Relaxed structures: Pnma Cr3C2(001) on Cmcm ZrSi2(021)

6 cells of Cr3C2(001) on 3 of ZrSi2(021), with [130] along [31-2]; the film is strained by +1.7% and −1.3% in the plane and −0.1% along its normal. The learned potential PET-MAD placed the film on the substrate, for up to three pairs of terminations. DFT then relaxed up to 6 Å on each side of the interface, with the rest of the substrate held and the rest of the film rigid, and the same atoms of each slab alone.

The interface (48 C, 72 Cr, 48 Si and 24 Zr atoms), relaxed in r2SCAN+rVV10:
192
Lattice="5.523 8.2624 0 -5.523 8.2624 0 0 0 38.4" pbc="T T F"
Si -1.838 4.925 7.493
Si 1.844 4.925 7.493
Si 0.003 13.188 7.493
Si -3.679 9.341 7.966
Si 0.003 9.341 7.966
Si 3.685 9.341 7.966
Zr -3.68 6.698 8.568
Zr 0.002 6.698 8.568
Zr 3.685 6.698 8.568
Zr 0 3.138 8.727
Zr -1.842 11.4 8.727
Zr 1.84 11.4 8.727
Si 0.003 0.389 9.433
Si -1.838 8.651 9.433
Si 1.844 8.651 9.433
Si -1.84 5.122 9.816
Si 1.842 5.122 9.816
Si 0.001 13.384 9.816
Si -1.842 2.916 10.743
Si 1.84 2.916 10.743
Si -0.001 11.178 10.743
Si -3.682 7.768 11.168
Si 0 7.768 11.168
Si 3.682 7.768 11.168
Zr 0 5.053 11.83
Zr -1.841 13.316 11.83
Zr 1.841 13.316 11.83
Zr -0.001 1.437 12.095
Zr -1.842 9.699 12.095
Zr 1.84 9.699 12.095
Si -1.841 6.973 12.766
Si 1.841 6.973 12.766
Si 0 15.236 12.766
Si -1.841 3.534 13.108
Si 1.841 3.534 13.108
Si 0 11.796 13.108
Si -3.682 9.602 14.066
Si 0 9.602 14.066
Si 3.682 9.602 14.066
Si -3.682 6.163 14.408
Si 0 6.163 14.408
Si 3.682 6.163 14.408
Zr -0.006 3.424 15.081
Zr -1.852 11.702 15.104
Zr 1.856 11.684 15.106
Zr 1.831 8.083 15.348
Zr -1.849 8.091 15.359
Zr 0.016 16.325 15.373
Si -1.83 5.348 16.059
Si 1.82 5.355 16.076
Si 0.013 13.598 16.058
Si 3.686 10.136 16.398
Si -3.7 10.176 16.379
Si -0.004 10.19 16.414
Si 3.639 7.872 17.284
Si 0.009 7.961 17.294
Si -3.633 8.015 17.407
Si 0.012 4.51 17.705
Si -1.85 12.856 17.685
Si 1.904 12.782 17.751
Zr -0.009 1.638 18.317
Zr -1.925 10.129 18.398
Zr 1.896 10.067 18.403
Zr 0.052 14.684 18.633
Zr -1.75 6.49 18.686
Zr 1.697 6.423 18.804
Si -0.104 12.046 19.202
Si -1.574 3.662 19.316
Si 1.587 3.596 19.547
Si 3.665 8.139 19.545
Si -0.084 8.619 19.486
Si -3.626 8.207 19.815
Cr -0.079 4.998 21.128
Cr 0.131 10.439 21.059
Cr -0.112 2.334 21.166
Cr -2.059 11.837 21.233
Cr -0.073 16.128 21.176
C 1.504 6.303 21.319
Cr 3.442 6.412 21.273
Cr -2.018 9.059 21.262
Cr 0.013 13.256 21.252
Cr -2.275 6.347 21.417
Cr -0.051 7.513 21.378
Cr -2.317 3.616 21.476
C 1.391 3.619 21.494
C -4.169 9.149 21.521
Cr 3.245 9.222 21.471
C 1.216 9.054 21.822
C 1.179 14.678 21.761
C 1.204 11.864 21.864
C -1.581 10.475 22.593
C -1.6 13.246 22.602
C -1.607 4.981 22.689
C -1.63 7.737 22.697
C 3.905 7.761 22.666
C 3.928 10.541 22.715
Cr 1.92 4.997 22.821
Cr -3.59 10.484 22.826
Cr 1.917 7.666 22.911
Cr -3.626 7.775 22.932
Cr 1.903 10.477 23.019
Cr 1.903 13.286 23.006
Cr -0.222 3.624 23.239
Cr -0.249 0.886 23.259
Cr -0.273 6.305 23.338
Cr -0.246 9.099 23.302
Cr -0.278 11.86 23.297
Cr -0.25 14.648 23.304
C 2.046 3.606 24.368
C 2.041 6.333 24.41
C -3.465 9.135 24.425
C -3.441 6.375 24.516
C 2.082 9.103 24.528
C 2.101 11.872 24.554
Cr -1.892 7.735 24.726
Cr 3.631 7.743 24.719
Cr -1.909 10.495 24.695
Cr 3.661 10.498 24.749
Cr -1.899 13.242 24.683
Cr -1.871 4.972 24.753
Cr 0.886 2.24 25.242
Cr 0.888 4.964 25.247
Cr 0.866 7.721 25.252
Cr -4.665 7.755 25.251
Cr 0.837 10.486 25.261
Cr 0.831 13.251 25.252
C -0.662 3.605 25.535
C -0.691 6.355 25.543
C -0.711 9.111 25.519
C 4.844 9.118 25.527
C -0.727 11.869 25.518
C -0.721 14.626 25.52
Cr -3.008 6.36 26.68
Cr 2.515 6.36 26.68
Cr -3.008 9.114 26.68
Cr 2.515 9.114 26.68
Cr -3.008 11.868 26.68
Cr 2.515 11.868 26.68
Cr -0.888 2.227 27.055
Cr -0.888 4.981 27.055
Cr -0.888 7.735 27.055
Cr 4.635 7.735 27.055
Cr -0.888 10.489 27.055
Cr -0.888 13.243 27.055
C 1.154 2.228 27.276
C 1.154 4.982 27.276
C -4.369 7.737 27.276
C 1.154 7.737 27.276
C 1.154 10.491 27.276
C 1.154 13.245 27.276
C -1.437 3.603 28.414
C -1.437 6.357 28.414
C 4.087 6.357 28.414
C -1.437 9.111 28.414
C 4.087 9.111 28.414
C -1.437 11.865 28.414
Cr 0.585 3.603 28.649
Cr 0.585 6.357 28.649
Cr -4.938 9.111 28.649
Cr 0.585 9.111 28.649
Cr 0.585 11.866 28.649
Cr 0.585 14.62 28.649
Cr -2.848 4.982 28.832
Cr 2.675 4.982 28.832
Cr -2.848 7.737 28.832
Cr 2.675 7.737 28.832
Cr -2.848 10.491 28.832
Cr 2.675 10.491 28.832
C 0.246 2.226 30.237
C 0.246 4.98 30.237
C 0.246 7.734 30.237
C 0.246 10.488 30.237
C 0.246 13.242 30.237
C 0.246 15.997 30.237
Cr -1.261 3.602 30.399
Cr -1.261 6.356 30.399
Cr -1.261 9.111 30.399
Cr 4.262 9.111 30.399
Cr -1.261 11.865 30.399
Cr -1.261 14.619 30.399
Cr 1.631 3.602 30.753
Cr -3.892 6.356 30.753
Cr 1.631 6.356 30.753
Cr -3.892 9.111 30.753
Cr 1.631 9.111 30.753
Cr 1.631 11.865 30.753
C -2.523 4.979 30.93
C 3 4.979 30.93
C -2.523 7.733 30.93
C 3 7.733 30.93
C -2.523 10.487 30.93
C 3 10.487 30.93

The strained slab of Pnma Cr3C2(001) alone (48 C and 72 Cr atoms), relaxed in r2SCAN+rVV10:
120
Lattice="5.523 8.2624 0 -5.523 8.2624 0 0 0 23.04" pbc="T T F"
Cr -0.111 2.173 6.685
Cr -0.111 4.927 6.685
Cr -0.111 7.681 6.685
Cr -0.111 10.435 6.685
Cr -0.111 13.189 6.685
Cr -0.111 15.943 6.685
Cr -2.195 3.55 6.856
Cr -2.194 6.304 6.856
Cr 3.328 6.303 6.856
Cr -2.194 9.058 6.856
Cr 3.328 9.058 6.856
Cr -2.194 11.812 6.856
C 1.24 3.549 7.074
C 1.24 6.303 7.074
C -4.283 9.058 7.074
C 1.24 9.058 7.074
C 1.24 11.812 7.074
C 1.24 14.566 7.074
C -1.63 4.926 8.113
C -1.63 7.681 8.113
C 3.893 7.681 8.113
C -1.63 10.435 8.113
C 3.893 10.435 8.113
C -1.63 13.189 8.113
Cr 1.898 4.926 8.361
Cr -3.625 7.68 8.361
Cr 1.898 7.68 8.361
Cr -3.625 10.434 8.361
Cr 1.898 10.434 8.361
Cr 1.898 13.189 8.361
Cr -0.242 0.795 8.693
Cr -0.242 3.55 8.693
Cr -0.242 6.304 8.693
Cr -0.242 9.058 8.693
Cr -0.242 11.812 8.693
Cr -0.242 14.566 8.693
C 2.066 3.549 9.896
C -3.457 6.303 9.896
C 2.065 6.303 9.896
C -3.457 9.057 9.896
C 2.066 9.057 9.896
C 2.065 11.812 9.896
Cr -1.884 4.926 10.159
Cr -1.883 7.68 10.159
Cr 3.64 7.68 10.159
Cr -1.883 10.434 10.159
Cr 3.639 10.434 10.159
Cr -1.884 13.188 10.159
Cr 0.862 2.172 10.686
Cr 0.862 4.926 10.686
Cr -4.661 7.68 10.686
Cr 0.862 7.68 10.686
Cr 0.862 10.434 10.686
Cr 0.862 13.189 10.686
C -0.692 3.549 10.955
C -0.693 6.303 10.955
C -0.693 9.057 10.955
C 4.83 9.057 10.955
C -0.692 11.811 10.955
C -0.693 14.565 10.955
Cr -3.015 6.305 12.111
Cr 2.508 6.305 12.111
Cr -3.015 9.059 12.111
Cr 2.508 9.059 12.111
Cr -3.015 11.813 12.111
Cr 2.508 11.813 12.111
Cr -0.895 2.171 12.485
Cr -0.895 4.926 12.485
Cr -0.895 7.68 12.485
Cr 4.628 7.68 12.485
Cr -0.895 10.434 12.485
Cr -0.895 13.188 12.485
C 1.147 2.173 12.707
C 1.147 4.927 12.707
C -4.376 7.681 12.707
C 1.147 7.681 12.707
C 1.147 10.435 12.707
C 1.147 13.19 12.707
C -1.443 3.547 13.845
C -1.443 6.302 13.845
C 4.08 6.302 13.845
C -1.443 9.056 13.845
C 4.08 9.056 13.845
C -1.443 11.81 13.845
Cr 0.578 3.548 14.08
Cr 0.578 6.302 14.08
Cr -4.945 9.056 14.08
Cr 0.578 9.056 14.08
Cr 0.578 11.81 14.08
Cr 0.578 14.565 14.08
Cr -2.855 4.927 14.263
Cr 2.668 4.927 14.263
Cr -2.855 7.681 14.263
Cr 2.668 7.681 14.263
Cr -2.855 10.435 14.263
Cr 2.668 10.435 14.263
C 0.239 2.171 15.668
C 0.239 4.925 15.668
C 0.239 7.679 15.668
C 0.239 10.433 15.668
C 0.239 13.187 15.668
C 0.239 15.941 15.668
Cr -1.268 3.547 15.83
Cr -1.268 6.301 15.83
Cr -1.268 9.055 15.83
Cr 4.255 9.055 15.83
Cr -1.268 11.809 15.83
Cr -1.268 14.564 15.83
Cr 1.624 3.547 16.184
Cr -3.899 6.301 16.184
Cr 1.624 6.301 16.184
Cr -3.899 9.055 16.184
Cr 1.624 9.055 16.184
Cr 1.624 11.809 16.184
C -2.53 4.924 16.361
C 2.993 4.924 16.361
C -2.53 7.678 16.361
C 2.993 7.678 16.361
C -2.53 10.432 16.361
C 2.993 10.432 16.361

The interface (48 C, 72 Cr, 48 Si and 24 Zr atoms), relaxed in r2SCAN+rVV10:
192
Lattice="5.523 8.2624 0 -5.523 8.2624 0 0 0 38.4" pbc="T T F"
Si -1.838 4.925 7.531
Si 1.844 4.925 7.531
Si 0.003 13.188 7.531
Si -3.679 9.341 8.005
Si 0.003 9.341 8.005
Si 3.685 9.341 8.005
Zr -3.68 6.698 8.607
Zr 0.002 6.698 8.607
Zr 3.685 6.698 8.607
Zr 0 3.138 8.766
Zr -1.842 11.4 8.766
Zr 1.84 11.4 8.766
Si 0.003 0.389 9.472
Si -1.838 8.651 9.472
Si 1.844 8.651 9.472
Si -1.84 5.122 9.855
Si 1.842 5.122 9.855
Si 0.001 13.384 9.855
Si -1.842 2.916 10.781
Si 1.84 2.916 10.781
Si -0.001 11.178 10.781
Si -3.682 7.768 11.207
Si 0 7.768 11.207
Si 3.682 7.768 11.207
Zr 0 5.053 11.869
Zr -1.841 13.316 11.869
Zr 1.841 13.316 11.869
Zr -0.001 1.437 12.133
Zr -1.842 9.699 12.133
Zr 1.84 9.699 12.133
Si -1.841 6.973 12.804
Si 1.841 6.973 12.804
Si 0 15.236 12.804
Si -1.841 3.534 13.146
Si 1.841 3.534 13.146
Si 0 11.796 13.146
Si -3.682 9.602 14.105
Si 0 9.602 14.105
Si 3.682 9.602 14.105
Si -3.682 6.163 14.447
Si 0 6.163 14.447
Si 3.682 6.163 14.447
Zr 0.007 3.45 15.146
Zr 1.847 11.7 15.137
Zr -1.859 11.703 15.152
Zr -1.857 8.075 15.41
Zr 1.85 8.082 15.388
Zr 0.01 16.324 15.416
Si -1.814 5.359 16.146
Si 1.824 5.369 16.146
Si -0.01 13.611 16.096
Si -3.692 10.138 16.415
Si -0.018 10.154 16.407
Si 3.71 10.152 16.397
Si 0.011 7.871 17.284
Si -3.653 7.934 17.445
Si 3.651 7.934 17.381
Si 1.86 12.852 17.748
Si -1.896 12.789 17.817
Si -0.001 4.504 17.876
Zr 0.015 1.711 18.333
Zr 1.869 10.093 18.284
Zr -1.873 10.063 18.354
Zr -0.052 14.697 18.69
Zr -1.751 6.474 18.886
Zr 1.818 6.496 18.856
Si 0.052 12 19.163
Si -1.893 3.658 19.424
Si 0.07 8.586 19.444
Si 1.749 3.618 19.562
Si 3.568 8.526 19.683
Si -3.663 8.51 19.773
Cr 0.154 10.341 21.102
C -1.267 14.468 21.122
Cr 0.219 2.159 21.202
Cr 0.191 4.841 21.226
C -1.292 6.201 21.245
Cr 0.147 15.915 21.192
C -1.232 3.46 21.293
C -1.255 11.718 21.29
Cr 0.095 13.119 21.266
Cr 0.118 7.509 21.362
C -1.243 8.958 21.355
C 4.3 9.003 21.396
Cr 2.889 10.334 21.609
Cr -2.561 4.835 21.654
Cr 2.954 4.834 21.691
Cr 2.957 7.509 21.719
Cr -2.58 7.588 21.712
Cr -2.539 10.346 21.661
C 1.449 3.461 22.045
C 1.474 6.196 21.994
C -4.076 8.982 22.041
C 1.406 11.721 22.001
C 1.406 8.97 22.054
C 1.365 14.474 22.053
Cr -0.962 3.46 23.268
Cr -0.957 6.192 23.294
Cr -0.929 8.954 23.3
Cr 4.57 8.98 23.294
Cr -0.93 11.719 23.278
Cr -0.93 14.471 23.256
Cr 1.186 2.083 23.51
Cr 1.167 4.83 23.509
Cr -4.341 7.594 23.523
Cr 1.189 7.586 23.541
Cr 1.182 10.34 23.497
Cr 1.176 13.093 23.509
C -2.319 4.827 23.757
C 3.217 4.833 23.753
C -2.308 7.585 23.784
C 3.236 7.582 23.793
C -2.292 10.344 23.757
C 3.209 10.344 23.766
C 0.593 3.459 24.879
C 0.597 6.202 24.881
C -4.928 8.97 24.888
C 0.599 8.964 24.888
C 0.6 11.717 24.882
C 0.599 14.472 24.884
Cr -2.9 6.206 25.102
Cr 2.639 6.2 25.104
Cr -2.894 8.971 25.104
Cr 2.626 8.97 25.106
Cr -2.885 11.715 25.101
Cr 2.625 11.715 25.097
Cr -0.774 2.086 25.431
Cr -0.775 4.826 25.433
Cr -0.777 7.584 25.432
Cr 4.744 7.586 25.423
Cr -0.775 10.346 25.433
Cr -0.777 13.095 25.413
C -3.098 4.832 26.635
C 2.425 4.832 26.635
C -3.098 7.586 26.635
C 2.425 7.586 26.635
C -3.098 10.34 26.635
C 2.425 10.34 26.635
Cr 0.856 3.455 26.898
Cr 0.856 6.209 26.898
Cr -4.668 8.963 26.898
Cr 0.856 8.963 26.898
Cr 0.856 11.717 26.898
Cr 0.855 14.472 26.898
Cr -1.886 3.453 27.418
Cr -1.886 6.208 27.418
Cr 3.637 6.208 27.418
Cr -1.886 8.962 27.418
Cr 3.637 8.962 27.418
Cr -1.886 11.716 27.418
C -0.333 2.077 27.684
C -0.333 4.831 27.684
C -0.333 7.585 27.684
C -0.333 10.339 27.684
C -0.333 13.093 27.684
C -0.333 15.847 27.684
Cr 1.953 4.835 28.871
Cr -3.57 7.589 28.871
Cr 1.953 7.589 28.871
Cr -3.57 10.343 28.871
Cr 1.953 10.343 28.871
Cr 1.953 13.097 28.871
Cr -0.171 0.7 29.262
Cr -0.171 3.454 29.262
Cr -0.171 6.209 29.262
Cr -0.171 8.963 29.262
Cr -0.171 11.717 29.262
Cr -0.171 14.471 29.262
C -2.167 3.453 29.457
C -2.167 6.207 29.457
C 3.356 6.207 29.457
C -2.167 8.962 29.457
C 3.356 8.962 29.457
C -2.167 11.716 29.457
C 0.492 2.076 30.497
C 0.492 4.83 30.497
C -5.031 7.584 30.497
C 0.492 7.584 30.497
C 0.492 10.338 30.497
C 0.492 13.093 30.497
Cr -1.624 4.829 30.746
Cr -1.624 7.583 30.746
Cr 3.899 7.583 30.746
Cr -1.624 10.337 30.746
Cr 3.899 10.337 30.746
Cr -1.624 13.091 30.746
Cr 1.842 3.453 30.903
Cr -3.681 6.207 30.903
Cr 1.842 6.207 30.903
Cr -3.681 8.961 30.903
Cr 1.842 8.961 30.903
Cr 1.842 11.715 30.903

The strained slab of Pnma Cr3C2(001) alone (48 C and 72 Cr atoms), relaxed in r2SCAN+rVV10:
120
Lattice="5.523 8.2624 0 -5.523 8.2624 0 0 0 23.04" pbc="T T F"
C -1.188 3.414 6.717
C -1.188 6.168 6.717
C -1.188 8.922 6.717
C 4.335 8.922 6.717
C -1.188 11.677 6.717
C -1.188 14.431 6.717
Cr 0.16 2.037 6.863
Cr 0.16 4.791 6.863
Cr 0.16 7.545 6.863
Cr 0.16 10.3 6.863
Cr 0.16 13.054 6.863
Cr 0.16 15.808 6.863
Cr -2.469 4.791 7.207
Cr 3.054 4.791 7.207
Cr -2.469 7.545 7.207
Cr 3.054 7.545 7.207
Cr -2.469 10.3 7.207
Cr 3.054 10.3 7.207
C 1.557 3.414 7.402
C -3.966 6.168 7.402
C 1.557 6.168 7.402
C -3.966 8.922 7.402
C 1.557 8.922 7.402
C 1.557 11.677 7.402
Cr -0.904 3.414 8.788
Cr -0.904 6.168 8.788
Cr -0.904 8.922 8.788
Cr 4.619 8.922 8.788
Cr -0.904 11.677 8.788
Cr -0.904 14.431 8.788
Cr 1.2 2.037 8.959
Cr 1.2 4.791 8.959
Cr -4.323 7.545 8.959
Cr 1.2 7.545 8.959
Cr 1.2 10.299 8.959
Cr 1.2 13.054 8.959
C -2.293 4.791 9.215
C -2.293 7.545 9.215
C 3.23 7.545 9.215
C -2.293 10.3 9.215
C 3.23 10.3 9.215
C -2.293 13.054 9.215
C 0.632 3.414 10.328
C 0.632 6.168 10.328
C -4.891 8.922 10.328
C 0.632 8.922 10.328
C 0.632 11.677 10.328
C 0.632 14.431 10.328
Cr -2.852 6.168 10.559
Cr 2.671 6.168 10.559
Cr -2.852 8.922 10.559
Cr 2.671 8.922 10.559
Cr -2.852 11.677 10.559
Cr 2.671 11.677 10.559
Cr -0.737 2.037 10.915
Cr -0.737 4.791 10.915
Cr -0.737 7.545 10.915
Cr 4.786 7.545 10.915
Cr -0.737 10.3 10.915
Cr -0.737 13.054 10.915
C -3.051 4.792 12.091
C 2.472 4.791 12.091
C -3.051 7.546 12.091
C 2.472 7.546 12.091
C -3.051 10.3 12.091
C 2.472 10.3 12.091
Cr 0.903 3.415 12.353
Cr 0.903 6.169 12.353
Cr -4.62 8.923 12.353
Cr 0.903 8.923 12.353
Cr 0.903 11.677 12.353
Cr 0.903 14.431 12.353
Cr -1.839 3.413 12.874
Cr -1.839 6.167 12.874
Cr 3.684 6.167 12.874
Cr -1.839 8.921 12.874
Cr 3.684 8.921 12.874
Cr -1.839 11.675 12.874
C -0.286 2.036 13.14
C -0.286 4.79 13.14
C -0.286 7.545 13.14
C -0.286 10.299 13.14
C -0.286 13.053 13.14
C -0.286 15.807 13.14
Cr 2.001 4.795 14.327
Cr -3.523 7.549 14.327
Cr 2.001 7.549 14.327
Cr -3.523 10.303 14.327
Cr 2.001 10.303 14.327
Cr 2.001 13.057 14.327
Cr -0.124 0.66 14.718
Cr -0.124 3.414 14.718
Cr -0.124 6.168 14.718
Cr -0.124 8.922 14.718
Cr -0.124 11.677 14.718
Cr -0.124 14.431 14.718
C -2.12 3.413 14.913
C -2.12 6.167 14.913
C 3.403 6.167 14.913
C -2.12 8.921 14.913
C 3.403 8.921 14.913
C -2.12 11.675 14.913
C 0.539 2.036 15.953
C 0.539 4.79 15.953
C -4.984 7.544 15.953
C 0.539 7.544 15.953
C 0.539 10.298 15.953
C 0.539 13.052 15.953
Cr -1.577 4.789 16.201
Cr -1.577 7.543 16.201
Cr 3.946 7.543 16.201
Cr -1.577 10.297 16.201
Cr 3.946 10.297 16.201
Cr -1.577 13.051 16.201
Cr 1.889 3.413 16.359
Cr -3.634 6.167 16.359
Cr 1.889 6.167 16.359
Cr -3.634 8.921 16.359
Cr 1.889 8.921 16.359
Cr 1.889 11.675 16.359
